Relaxed structures from a DFT study of the reaction SiHCl* → SiH* + Cl* (decomposition of an adsorbed fragment; the group's Cl moves to a surface Ge atom that is three or more bonds from its site) bridging neighbouring atoms of two dimers in one row (Ge and Ge) on otherwise clean Si(001)-2×1, with its top layer of Ge

They can include metastable forms and reference structures, such as a clean host or a free molecule. Learned potentials proposed many of the starting structures, and made any amorphous part.

A slab (ClGe16H33Si97), relaxed in r2SCAN+rVV10 with the first 64 atoms held:
147
Lattice="15.3748 0 0 0 15.3748 0 0 0 25" pbc="T T F"
H 1.922 0.789 6
H 5.766 0.789 6
H 9.609 0.789 6
H 13.453 0.789 6
H 1.922 3.055 6
H 5.766 3.055 6
H 9.609 3.055 6
H 13.453 3.055 6
H 1.922 4.633 6
H 5.766 4.633 6
H 9.609 4.633 6
H 13.453 4.633 6
H 1.922 6.899 6
H 5.766 6.899 6
H 9.609 6.899 6
H 13.453 6.899 6
H 1.922 8.476 6
H 5.766 8.476 6
H 9.609 8.476 6
H 13.453 8.476 6
H 1.922 10.742 6
H 5.766 10.742 6
H 9.609 10.742 6
H 13.453 10.742 6
H 1.922 12.32 6
H 5.766 12.32 6
H 9.609 12.32 6
H 13.453 12.32 6
H 1.922 14.586 6
H 5.766 14.586 6
H 9.609 14.586 6
H 13.453 14.586 6
Si 1.922 1.922 6.968
Si 5.766 1.922 6.968
Si 9.609 1.922 6.968
Si 13.453 1.922 6.968
Si 1.922 5.766 6.968
Si 5.766 5.766 6.968
Si 9.609 5.766 6.968
Si 13.453 5.766 6.968
Si 1.922 9.609 6.968
Si 5.766 9.609 6.968
Si 9.609 9.609 6.968
Si 13.453 9.609 6.968
Si 1.922 13.453 6.968
Si 5.766 13.453 6.968
Si 9.609 13.453 6.968
Si 13.453 13.453 6.968
Si 0 1.922 8.327
Si 3.844 1.922 8.327
Si 7.687 1.922 8.327
Si 11.531 1.922 8.327
Si 0 5.766 8.327
Si 3.844 5.766 8.327
Si 7.687 5.766 8.327
Si 11.531 5.766 8.327
Si 0 9.609 8.327
Si 3.844 9.609 8.327
Si 7.687 9.609 8.327
Si 11.531 9.609 8.327
Si 0 13.453 8.327
Si 3.844 13.453 8.327
Si 7.687 13.453 8.327
Si 11.531 13.453 8.327
Si 15.326 0.002 9.679
Si 3.895 3.847 9.692
Si 7.673 3.842 9.693
Si 11.559 3.849 9.705
Si 15.347 3.845 9.693
Si 3.856 7.68 9.678
Si 7.651 7.69 9.686
Si 11.571 7.675 9.668
Si 15.337 7.683 9.678
Si 3.886 11.538 9.676
Si 7.665 11.533 9.672
Si 11.591 11.544 9.666
Si 15.364 11.532 9.681
Si 3.865 15.373 9.692
Si 7.636 15.37 9.693
Si 11.529 15.369 9.692
Si 9.625 7.653 10.941
Si 9.639 11.558 10.919
Si 1.899 0.007 10.961
Si 1.938 3.85 10.966
Si 9.607 3.866 11.011
Si 1.905 7.688 10.966
Si 1.943 11.535 10.964
Si 9.574 15.361 10.998
Si 13.426 0.012 11.105
Si 5.795 3.851 11.136
Si 13.459 3.854 11.138
Si 5.74 7.668 11.103
Si 13.45 7.661 11.107
Si 5.777 11.545 11.103
Si 13.474 11.525 11.107
Si 5.75 15.369 11.144
Si 9.701 9.624 12.179
Si 1.916 1.927 12.3
Si 9.596 1.917 12.325
Si 1.912 5.769 12.308
Si 1.943 9.613 12.3
Si 9.515 13.414 12.336
Si 1.908 13.461 12.295
Si 9.609 5.793 12.364
Si 5.738 9.602 12.448
Si 5.764 1.927 12.532
Si 13.446 1.917 12.522
Si 5.768 5.777 12.546
Si 13.488 9.594 12.479
Si 5.763 13.441 12.55
Si 13.474 13.457 12.481
Si 13.407 5.766 12.551
Si 7.826 9.588 13.499
Si 11.514 9.363 13.741
Si 11.465 13.442 13.737
Si 0.07 1.798 13.794
Si 7.756 1.813 13.822
Si 11.454 2.047 13.817
Si 3.761 2.059 13.799
Si 3.761 5.641 13.799
Si 11.407 5.788 13.846
Si 0.054 5.902 13.793
Si 0.086 9.465 13.78
Si 3.786 9.741 13.796
Si 3.749 13.327 13.79
Si 0.065 13.592 13.794
Si 7.742 5.891 13.89
Si 7.729 13.495 13.903
Ge 2.9 0.005 14.604
Ge 10.491 0.04 14.644
Ge 0.921 3.855 14.606
Ge 2.917 7.695 14.615
Ge 10.657 11.384 14.57
Ge 0.914 11.528 14.579
Ge 8.682 3.843 14.669
Ge 8.531 7.887 15.035
Ge 8.209 11.369 15.042
Ge 0.517 0.007 15.411
Ge 3.304 3.849 15.412
Ge 11.059 3.886 15.374
Ge 0.526 7.689 15.412
Ge 11.071 7.658 15.392
Ge 3.287 11.535 15.397
Ge 8.131 15.368 15.44
Si 7.775 9.536 16.661
Cl 5.746 9.47 17.081
H 8.449 9.632 17.987

A slab (ClGe16H33Si97), relaxed in r2SCAN+rVV10 with the first 64 atoms held:
147
Lattice="15.3748 0 0 0 15.3748 0 0 0 25" pbc="T T F"
H 1.922 0.789 6
H 5.766 0.789 6
H 9.609 0.789 6
H 13.453 0.789 6
H 1.922 3.055 6
H 5.766 3.055 6
H 9.609 3.055 6
H 13.453 3.055 6
H 1.922 4.633 6
H 5.766 4.633 6
H 9.609 4.633 6
H 13.453 4.633 6
H 1.922 6.899 6
H 5.766 6.899 6
H 9.609 6.899 6
H 13.453 6.899 6
H 1.922 8.476 6
H 5.766 8.476 6
H 9.609 8.476 6
H 13.453 8.476 6
H 1.922 10.742 6
H 5.766 10.742 6
H 9.609 10.742 6
H 13.453 10.742 6
H 1.922 12.32 6
H 5.766 12.32 6
H 9.609 12.32 6
H 13.453 12.32 6
H 1.922 14.586 6
H 5.766 14.586 6
H 9.609 14.586 6
H 13.453 14.586 6
Si 1.922 1.922 6.968
Si 5.766 1.922 6.968
Si 9.609 1.922 6.968
Si 13.453 1.922 6.968
Si 1.922 5.766 6.968
Si 5.766 5.766 6.968
Si 9.609 5.766 6.968
Si 13.453 5.766 6.968
Si 1.922 9.609 6.968
Si 5.766 9.609 6.968
Si 9.609 9.609 6.968
Si 13.453 9.609 6.968
Si 1.922 13.453 6.968
Si 5.766 13.453 6.968
Si 9.609 13.453 6.968
Si 13.453 13.453 6.968
Si 0 1.922 8.327
Si 3.844 1.922 8.327
Si 7.687 1.922 8.327
Si 11.531 1.922 8.327
Si 0 5.766 8.327
Si 3.844 5.766 8.327
Si 7.687 5.766 8.327
Si 11.531 5.766 8.327
Si 0 9.609 8.327
Si 3.844 9.609 8.327
Si 7.687 9.609 8.327
Si 11.531 9.609 8.327
Si 0 13.453 8.327
Si 3.844 13.453 8.327
Si 7.687 13.453 8.327
Si 11.531 13.453 8.327
Si 3.864 -0.001 9.692
Si 15.323 0 9.685
Si 3.898 3.846 9.689
Si 7.675 3.843 9.684
Si 11.575 3.847 9.692
Si 15.362 3.843 9.683
Si 3.846 7.681 9.673
Si 7.651 7.687 9.68
Si 11.559 7.684 9.679
Si 15.328 7.685 9.682
Si 3.876 11.54 9.669
Si 7.676 11.533 9.677
Si 11.576 11.531 9.69
Si 15.36 11.534 9.678
Si 7.642 15.373 9.693
Si 11.535 15.371 9.694
Si 1.899 0.001 10.965
Si 1.945 3.845 10.965
Si 9.62 3.843 10.979
Si 1.9 7.688 10.968
Si 9.606 7.67 10.961
Si 1.939 11.534 10.962
Si 9.62 11.525 10.978
Si 9.58 15.353 10.996
Si 5.752 0 11.136
Si 13.428 0 11.121
Si 5.799 3.848 11.127
Si 13.479 3.841 11.119
Si 5.738 7.674 11.081
Si 13.439 7.683 11.119
Si 13.483 11.537 11.111
Si 5.772 11.57 11.076
Si 1.923 1.923 12.302
Si 9.613 1.917 12.313
Si 1.923 5.766 12.304
Si 9.633 5.767 12.316
Si 1.935 9.614 12.3
Si 9.715 9.585 12.281
Si 9.584 13.427 12.348
Si 1.918 13.453 12.301
Si 5.706 9.626 12.396
Si 5.772 1.929 12.529
Si 13.452 1.921 12.518
Si 5.761 5.782 12.522
Si 13.458 5.757 12.517
Si 13.486 9.616 12.496
Si 5.774 13.449 12.539
Si 13.448 13.453 12.514
Si 7.73 9.609 13.574
Si 0.074 1.795 13.794
Si 7.769 1.806 13.809
Si 11.46 2.043 13.805
Si 3.77 2.055 13.797
Si 3.77 5.64 13.797
Si 11.457 5.636 13.788
Si 0.076 5.9 13.8
Si 7.762 5.866 13.811
Si 0.09 9.483 13.789
Si 3.791 9.746 13.784
Si 11.51 9.744 13.774
Si 3.767 13.325 13.791
Si 11.461 13.306 13.804
Si 0.069 13.581 13.793
Si 7.756 13.554 13.865
Ge 2.908 0.002 14.604
Ge 0.934 3.847 14.606
Ge 2.924 7.699 14.598
Ge 0.943 11.534 14.604
Ge 10.6 15.36 14.608
Ge 8.687 3.832 14.653
Ge 8.641 11.497 14.797
Ge 11.013 7.702 14.896
Ge 8.512 7.754 15.127
Ge 0.525 0.001 15.404
Ge 8.223 0.013 15.424
Ge 3.319 3.847 15.411
Ge 11.068 3.849 15.425
Ge 0.539 7.697 15.414
Ge 3.338 11.529 15.406
Ge 11.106 11.497 15.432
Si 6.98 9.451 15.87
H 8.037 10.61 16.345
Cl 11.828 7.703 16.932

A slab (ClGe16H33Si97), relaxed in r2SCAN+rVV10 with the first 64 atoms held:
147
Lattice="15.3748 0 0 0 15.3748 0 0 0 25" pbc="T T F"
H 1.922 0.789 6
H 5.766 0.789 6
H 9.609 0.789 6
H 13.453 0.789 6
H 1.922 3.055 6
H 5.766 3.055 6
H 9.609 3.055 6
H 13.453 3.055 6
H 1.922 4.633 6
H 5.766 4.633 6
H 9.609 4.633 6
H 13.453 4.633 6
H 1.922 6.899 6
H 5.766 6.899 6
H 9.609 6.899 6
H 13.453 6.899 6
H 1.922 8.476 6
H 5.766 8.476 6
H 9.609 8.476 6
H 13.453 8.476 6
H 1.922 10.742 6
H 5.766 10.742 6
H 9.609 10.742 6
H 13.453 10.742 6
H 1.922 12.32 6
H 5.766 12.32 6
H 9.609 12.32 6
H 13.453 12.32 6
H 1.922 14.586 6
H 5.766 14.586 6
H 9.609 14.586 6
H 13.453 14.586 6
Si 1.922 1.922 6.968
Si 5.766 1.922 6.968
Si 9.609 1.922 6.968
Si 13.453 1.922 6.968
Si 1.922 5.766 6.968
Si 5.766 5.766 6.968
Si 9.609 5.766 6.968
Si 13.453 5.766 6.968
Si 1.922 9.609 6.968
Si 5.766 9.609 6.968
Si 9.609 9.609 6.968
Si 13.453 9.609 6.968
Si 1.922 13.453 6.968
Si 5.766 13.453 6.968
Si 9.609 13.453 6.968
Si 13.453 13.453 6.968
Si 0 1.922 8.327
Si 3.844 1.922 8.327
Si 7.687 1.922 8.327
Si 11.531 1.922 8.327
Si 0 5.766 8.327
Si 3.844 5.766 8.327
Si 7.687 5.766 8.327
Si 11.531 5.766 8.327
Si 0 9.609 8.327
Si 3.844 9.609 8.327
Si 7.687 9.609 8.327
Si 11.531 9.609 8.327
Si 0 13.453 8.327
Si 3.844 13.453 8.327
Si 7.687 13.453 8.327
Si 11.531 13.453 8.327
Si 3.856 0.001 9.685
Si 7.637 0 9.685
Si 11.541 -0.001 9.684
Si 15.33 0.003 9.678
Si 3.886 3.843 9.682
Si 7.676 3.841 9.687
Si 11.572 3.845 9.693
Si 15.35 3.844 9.688
Si 3.855 7.687 9.682
Si 7.65 7.69 9.683
Si 11.561 7.684 9.678
Si 15.33 7.687 9.683
Si 3.889 11.532 9.68
Si 7.675 11.528 9.683
Si 11.58 11.533 9.684
Si 15.358 11.529 9.688
Si 1.899 0.001 10.966
Si 1.937 3.845 10.962
Si 9.623 3.846 10.986
Si 1.902 7.688 10.968
Si 9.605 7.672 10.955
Si 1.944 11.531 10.966
Si 9.631 11.521 10.967
Si 9.583 15.368 10.971
Si 5.741 0.006 11.12
Si 13.436 0.015 11.104
Si 5.785 3.838 11.11
Si 13.467 3.854 11.131
Si 5.747 7.685 11.105
Si 13.443 7.679 11.12
Si 5.784 11.538 11.109
Si 13.471 11.522 11.126
Si 1.918 1.924 12.3
Si 9.607 1.911 12.317
Si 1.911 5.764 12.302
Si 9.651 5.775 12.315
Si 1.943 9.611 12.305
Si 9.749 9.586 12.274
Si 9.568 13.438 12.298
Si 1.917 13.453 12.302
Si 5.762 1.928 12.522
Si 13.45 1.923 12.519
Si 5.733 5.765 12.495
Si 13.418 5.769 12.535
Si 5.743 9.605 12.495
Si 13.466 9.599 12.524
Si 5.748 13.457 12.511
Si 13.482 13.468 12.483
Si 7.826 9.632 13.611
Si 11.472 13.459 13.718
Si 0.072 1.795 13.794
Si 7.757 1.805 13.806
Si 3.765 2.059 13.795
Si 11.462 2.067 13.815
Si 3.756 5.637 13.793
Si 7.729 5.812 13.762
Si 11.43 5.801 13.832
Si 0.057 5.899 13.788
Si 11.497 9.444 13.833
Si 0.09 9.474 13.789
Si 3.78 9.743 13.818
Si 3.762 13.328 13.793
Si 0.075 13.584 13.799
Si 7.735 13.583 13.79
Ge 2.904 0.007 14.602
Ge 10.538 0.056 14.641
Ge 8.699 3.825 14.634
Ge 0.925 3.852 14.602
Ge 2.908 7.689 14.612
Ge 0.93 11.529 14.61
Ge 8.673 7.709 14.878
Ge 10.875 11.493 14.921
Ge 8.371 11.576 14.923
Ge 0.523 0.004 15.411
Ge 3.309 3.847 15.412
Ge 11.067 3.911 15.37
Ge 11.151 7.631 15.443
Ge 0.524 7.685 15.409
Ge 3.32 11.544 15.42
Ge 8.152 15.373 15.421
Si 7.599 9.612 16.196
H 9.068 9.639 16.59
Cl 11.606 11.611 16.98

A slab (ClGe16H33Si97), relaxed in r2SCAN+rVV10 with the first 64 atoms held:
147
Lattice="15.3748 0 0 0 15.3748 0 0 0 25" pbc="T T F"
H 1.922 0.789 6
H 5.766 0.789 6
H 9.609 0.789 6
H 13.453 0.789 6
H 1.922 3.055 6
H 5.766 3.055 6
H 9.609 3.055 6
H 13.453 3.055 6
H 1.922 4.633 6
H 5.766 4.633 6
H 9.609 4.633 6
H 13.453 4.633 6
H 1.922 6.899 6
H 5.766 6.899 6
H 9.609 6.899 6
H 13.453 6.899 6
H 1.922 8.476 6
H 5.766 8.476 6
H 9.609 8.476 6
H 13.453 8.476 6
H 1.922 10.742 6
H 5.766 10.742 6
H 9.609 10.742 6
H 13.453 10.742 6
H 1.922 12.32 6
H 5.766 12.32 6
H 9.609 12.32 6
H 13.453 12.32 6
H 1.922 14.586 6
H 5.766 14.586 6
H 9.609 14.586 6
H 13.453 14.586 6
Si 1.922 1.922 6.968
Si 5.766 1.922 6.968
Si 9.609 1.922 6.968
Si 13.453 1.922 6.968
Si 1.922 5.766 6.968
Si 5.766 5.766 6.968
Si 9.609 5.766 6.968
Si 13.453 5.766 6.968
Si 1.922 9.609 6.968
Si 5.766 9.609 6.968
Si 9.609 9.609 6.968
Si 13.453 9.609 6.968
Si 1.922 13.453 6.968
Si 5.766 13.453 6.968
Si 9.609 13.453 6.968
Si 13.453 13.453 6.968
Si 0 1.922 8.327
Si 3.844 1.922 8.327
Si 7.687 1.922 8.327
Si 11.531 1.922 8.327
Si 0 5.766 8.327
Si 3.844 5.766 8.327
Si 7.687 5.766 8.327
Si 11.531 5.766 8.327
Si 0 9.609 8.327
Si 3.844 9.609 8.327
Si 7.687 9.609 8.327
Si 11.531 9.609 8.327
Si 0 13.453 8.327
Si 3.844 13.453 8.327
Si 7.687 13.453 8.327
Si 11.531 13.453 8.327
Si 7.633 0 9.691
Si 11.538 0 9.696
Si 15.327 0.001 9.683
Si 3.878 3.842 9.685
Si 7.662 3.846 9.689
Si 11.577 3.847 9.695
Si 15.362 3.841 9.68
Si 3.847 7.683 9.677
Si 7.641 7.689 9.684
Si 11.57 7.68 9.675
Si 15.337 7.686 9.684
Si 3.876 11.536 9.675
Si 7.669 11.53 9.683
Si 11.6 11.536 9.678
Si 15.371 11.535 9.678
Si 3.858 15.371 9.688
Si 9.612 7.686 10.94
Si 9.646 11.563 10.941
Si 1.93 3.849 10.973
Si 9.618 3.847 10.979
Si 1.903 7.685 10.975
Si 1.937 11.526 10.973
Si 1.9 15.373 10.966
Si 9.573 15.372 10.988
Si 13.432 0.002 11.121
Si 5.776 3.832 11.119
Si 13.481 3.84 11.12
Si 5.735 7.676 11.103
Si 13.445 7.684 11.122
Si 5.769 11.543 11.096
Si 13.494 11.538 11.114
Si 5.743 15.361 11.133
Si 9.705 9.623 12.234
Si 1.917 1.919 12.298
Si 9.601 1.93 12.328
Si 1.926 5.762 12.306
Si 9.595 5.795 12.314
Si 1.946 9.61 12.302
Si 9.584 13.443 12.328
Si 1.92 13.453 12.302
Si 5.74 1.912 12.522
Si 13.468 1.922 12.524
Si 5.684 5.756 12.508
Si 13.498 5.76 12.519
Si 5.676 9.616 12.458
Si 13.52 9.615 12.505
Si 5.755 13.434 12.537
Si 13.469 13.455 12.513
Si 7.766 9.588 13.521
Si 7.728 1.733 13.811
Si 0.087 1.801 13.807
Si 11.466 2.044 13.803
Si 3.751 2.053 13.804
Si 11.481 5.608 13.769
Si 3.715 5.673 13.806
Si 7.688 5.748 13.761
Si 0.102 5.92 13.825
Si 0.119 9.458 13.813
Si 3.735 9.694 13.805
Si 11.53 9.822 13.773
Si 3.759 13.309 13.806
Si 11.46 13.332 13.774
Si 7.759 13.502 13.829
Si 0.083 13.574 13.807
Ge 10.789 7.726 14.529
Ge 0.963 3.856 14.604
Ge 0.969 11.522 14.601
Ge 2.906 15.367 14.605
Ge 10.588 15.366 14.606
Ge 8.634 3.747 14.662
Ge 8.319 7.735 14.928
Ge 8.473 11.445 14.886
Ge 3.118 7.686 14.954
Ge 0.526 -0.001 15.413
Ge 11.028 3.842 15.422
Ge 3.337 3.857 15.408
Ge 3.344 11.508 15.408
Ge 11.039 11.553 15.428
Ge 8.208 15.318 15.421
Ge 0.581 7.693 15.457
Si 8.3 9.605 16.453
Cl 4.265 7.693 16.856
H 9.688 9.513 17.055

A slab (ClGe16H35Si97), relaxed in r2SCAN+rVV10 with the first 64 atoms held:
149
Lattice="15.3748 0 0 0 15.3748 0 0 0 25" pbc="T T F"
H 1.922 0.789 6
H 5.766 0.789 6
H 9.609 0.789 6
H 13.453 0.789 6
H 1.922 3.055 6
H 5.766 3.055 6
H 9.609 3.055 6
H 13.453 3.055 6
H 1.922 4.633 6
H 5.766 4.633 6
H 9.609 4.633 6
H 13.453 4.633 6
H 1.922 6.899 6
H 5.766 6.899 6
H 9.609 6.899 6
H 13.453 6.899 6
H 1.922 8.476 6
H 5.766 8.476 6
H 9.609 8.476 6
H 13.453 8.476 6
H 1.922 10.742 6
H 5.766 10.742 6
H 9.609 10.742 6
H 13.453 10.742 6
H 1.922 12.32 6
H 5.766 12.32 6
H 9.609 12.32 6
H 13.453 12.32 6
H 1.922 14.586 6
H 5.766 14.586 6
H 9.609 14.586 6
H 13.453 14.586 6
Si 1.922 1.922 6.968
Si 5.766 1.922 6.968
Si 9.609 1.922 6.968
Si 13.453 1.922 6.968
Si 1.922 5.766 6.968
Si 5.766 5.766 6.968
Si 9.609 5.766 6.968
Si 13.453 5.766 6.968
Si 1.922 9.609 6.968
Si 5.766 9.609 6.968
Si 9.609 9.609 6.968
Si 13.453 9.609 6.968
Si 1.922 13.453 6.968
Si 5.766 13.453 6.968
Si 9.609 13.453 6.968
Si 13.453 13.453 6.968
Si 0 1.922 8.327
Si 3.844 1.922 8.327
Si 7.687 1.922 8.327
Si 11.531 1.922 8.327
Si 0 5.766 8.327
Si 3.844 5.766 8.327
Si 7.687 5.766 8.327
Si 11.531 5.766 8.327
Si 0 9.609 8.327
Si 3.844 9.609 8.327
Si 7.687 9.609 8.327
Si 11.531 9.609 8.327
Si 0 13.453 8.327
Si 3.844 13.453 8.327
Si 7.687 13.453 8.327
Si 11.531 13.453 8.327
Si 15.319 0.001 9.684
Si 3.894 3.846 9.692
Si 7.67 3.843 9.689
Si 11.56 3.849 9.702
Si 15.35 3.845 9.69
Si 3.857 7.681 9.679
Si 7.645 7.684 9.677
Si 11.568 7.672 9.664
Si 15.333 7.684 9.682
Si 3.889 11.539 9.677
Si 7.669 11.536 9.673
Si 11.595 11.544 9.666
Si 15.367 11.534 9.682
Si 3.865 15.372 9.696
Si 7.637 15.373 9.695
Si 11.525 15.37 9.696
Si 9.614 7.649 10.922
Si 9.643 11.563 10.918
Si 1.896 0.005 10.962
Si 1.938 3.848 10.966
Si 9.606 3.854 11.002
Si 1.905 7.691 10.966
Si 1.947 11.536 10.965
Si 9.57 15.352 11.006
Si 13.418 0.005 11.117
Si 5.794 3.846 11.135
Si 13.462 3.848 11.133
Si 5.744 7.676 11.103
Si 13.441 7.673 11.111
Si 13.48 11.536 11.109
Si 5.78 11.551 11.104
Si 5.753 15.364 11.148
Si 9.71 9.608 12.136
Si 1.917 1.925 12.3
Si 9.597 1.916 12.325
Si 1.914 5.77 12.304
Si 9.598 5.785 12.343
Si 1.947 9.614 12.301
Si 9.539 13.417 12.346
Si 1.91 13.46 12.299
Si 5.764 1.923 12.534
Si 13.442 1.92 12.525
Si 5.76 5.777 12.538
Si 13.428 5.767 12.538
Si 5.755 9.612 12.452
Si 13.492 9.606 12.483
Si 13.448 13.455 12.507
Si 5.78 13.438 12.562
Si 7.859 9.613 13.482
Si 11.47 9.603 13.683
Si 0.068 1.797 13.794
Si 7.755 1.79 13.826
Si 3.761 2.056 13.799
Si 11.449 2.051 13.82
Si 3.759 5.643 13.8
Si 11.415 5.684 13.817
Si 0.064 5.903 13.797
Si 0.091 9.478 13.781
Si 3.796 9.749 13.797
Si 3.757 13.328 13.791
Si 11.434 13.407 13.767
Si 0.061 13.591 13.793
Si 7.738 5.856 13.871
Si 7.757 13.474 13.916
Ge 2.901 0.003 14.606
Ge 0.927 3.851 14.604
Ge 2.924 7.704 14.61
Ge 0.925 11.537 14.586
Ge 10.529 0.034 14.651
Ge 8.671 3.814 14.676
Ge 10.906 7.703 14.981
Ge 8.418 7.882 15.031
Ge 8.318 11.359 15.04
Ge 10.819 11.463 15.011
Ge 0.517 0.005 15.409
Ge 3.308 3.849 15.412
Ge 11.053 3.862 15.417
Ge 0.535 7.697 15.409
Ge 3.298 11.54 15.401
Ge 8.163 15.357 15.443
H 11.447 7.787 16.418
H 11.419 11.446 16.426
Si 7.774 9.584 16.659
Cl 5.752 9.463 17.091
H 8.465 9.595 17.98

A slab (ClGe16H33Si97), relaxed in r2SCAN+rVV10 with the first 64 atoms held:
147
Lattice="15.3748 0 0 0 15.3748 0 0 0 25" pbc="T T F"
H 1.922 0.789 6
H 5.766 0.789 6
H 9.609 0.789 6
H 13.453 0.789 6
H 1.922 3.055 6
H 5.766 3.055 6
H 9.609 3.055 6
H 13.453 3.055 6
H 1.922 4.633 6
H 5.766 4.633 6
H 9.609 4.633 6
H 13.453 4.633 6
H 1.922 6.899 6
H 5.766 6.899 6
H 9.609 6.899 6
H 13.453 6.899 6
H 1.922 8.476 6
H 5.766 8.476 6
H 9.609 8.476 6
H 13.453 8.476 6
H 1.922 10.742 6
H 5.766 10.742 6
H 9.609 10.742 6
H 13.453 10.742 6
H 1.922 12.32 6
H 5.766 12.32 6
H 9.609 12.32 6
H 13.453 12.32 6
H 1.922 14.586 6
H 5.766 14.586 6
H 9.609 14.586 6
H 13.453 14.586 6
Si 1.922 1.922 6.968
Si 5.766 1.922 6.968
Si 9.609 1.922 6.968
Si 13.453 1.922 6.968
Si 1.922 5.766 6.968
Si 5.766 5.766 6.968
Si 9.609 5.766 6.968
Si 13.453 5.766 6.968
Si 1.922 9.609 6.968
Si 5.766 9.609 6.968
Si 9.609 9.609 6.968
Si 13.453 9.609 6.968
Si 1.922 13.453 6.968
Si 5.766 13.453 6.968
Si 9.609 13.453 6.968
Si 13.453 13.453 6.968
Si 0 1.922 8.327
Si 3.844 1.922 8.327
Si 7.687 1.922 8.327
Si 11.531 1.922 8.327
Si 0 5.766 8.327
Si 3.844 5.766 8.327
Si 7.687 5.766 8.327
Si 11.531 5.766 8.327
Si 0 9.609 8.327
Si 3.844 9.609 8.327
Si 7.687 9.609 8.327
Si 11.531 9.609 8.327
Si 0 13.453 8.327
Si 3.844 13.453 8.327
Si 7.687 13.453 8.327
Si 11.531 13.453 8.327
Si 15.32 0.001 9.682
Si 3.892 3.846 9.69
Si 7.668 3.844 9.688
Si 11.559 3.849 9.702
Si 15.351 3.844 9.688
Si 3.856 7.68 9.676
Si 7.648 7.685 9.681
Si 11.567 7.673 9.666
Si 15.334 7.683 9.681
Si 3.89 11.539 9.675
Si 7.674 11.536 9.677
Si 11.594 11.544 9.669
Si 15.368 11.534 9.68
Si 3.864 15.372 9.694
Si 7.636 15.372 9.694
Si 11.522 15.369 9.697
Si 9.619 7.657 10.934
Si 9.648 11.569 10.932
Si 1.896 0.004 10.961
Si 1.938 3.847 10.966
Si 9.603 3.857 11.001
Si 1.906 7.689 10.965
Si 1.948 11.535 10.964
Si 9.567 15.35 11.006
Si 13.42 0.005 11.113
Si 5.791 3.845 11.132
Si 13.464 3.844 11.129
Si 5.741 7.673 11.1
Si 13.442 7.671 11.109
Si 13.483 11.536 11.107
Si 5.78 11.553 11.101
Si 5.75 15.364 11.145
Si 9.704 9.616 12.16
Si 1.915 1.924 12.301
Si 9.594 1.918 12.318
Si 1.914 5.769 12.303
Si 1.949 9.613 12.3
Si 1.911 13.459 12.298
Si 9.593 5.792 12.351
Si 5.743 9.611 12.443
Si 9.535 13.418 12.363
Si 5.762 1.923 12.531
Si 13.442 1.917 12.522
Si 5.755 5.774 12.534
Si 13.436 5.762 12.532
Si 13.503 9.605 12.477
Si 13.457 13.456 12.502
Si 5.778 13.44 12.56
Si 7.835 9.616 13.481
Si 11.498 9.605 13.695
Si 0.067 1.795 13.795
Si 7.752 1.785 13.82
Si 11.445 2.038 13.805
Si 3.761 2.057 13.799
Si 3.757 5.643 13.798
Si 11.43 5.655 13.808
Si 0.067 5.901 13.797
Si 0.096 9.476 13.781
Si 3.794 9.75 13.797
Si 3.756 13.33 13.79
Si 11.452 13.401 13.769
Si 0.064 13.591 13.792
Si 7.727 5.854 13.873
Si 7.746 13.479 13.921
Ge 2.901 0.005 14.606
Ge 10.536 0.019 14.643
Ge 0.927 3.848 14.605
Ge 2.924 7.704 14.611
Ge 0.927 11.537 14.585
Ge 8.665 3.809 14.668
Ge 10.891 7.685 14.935
Ge 8.397 7.883 15.027
Ge 8.289 11.361 15.037
Ge 10.812 11.467 15.011
Ge 0.518 0.004 15.409
Ge 3.308 3.849 15.412
Ge 11.049 3.841 15.409
Ge 0.534 7.695 15.411
Ge 3.299 11.542 15.401
Ge 8.168 15.359 15.445
Si 7.765 9.586 16.662
Cl 5.747 9.449 17.107
H 8.467 9.597 17.977
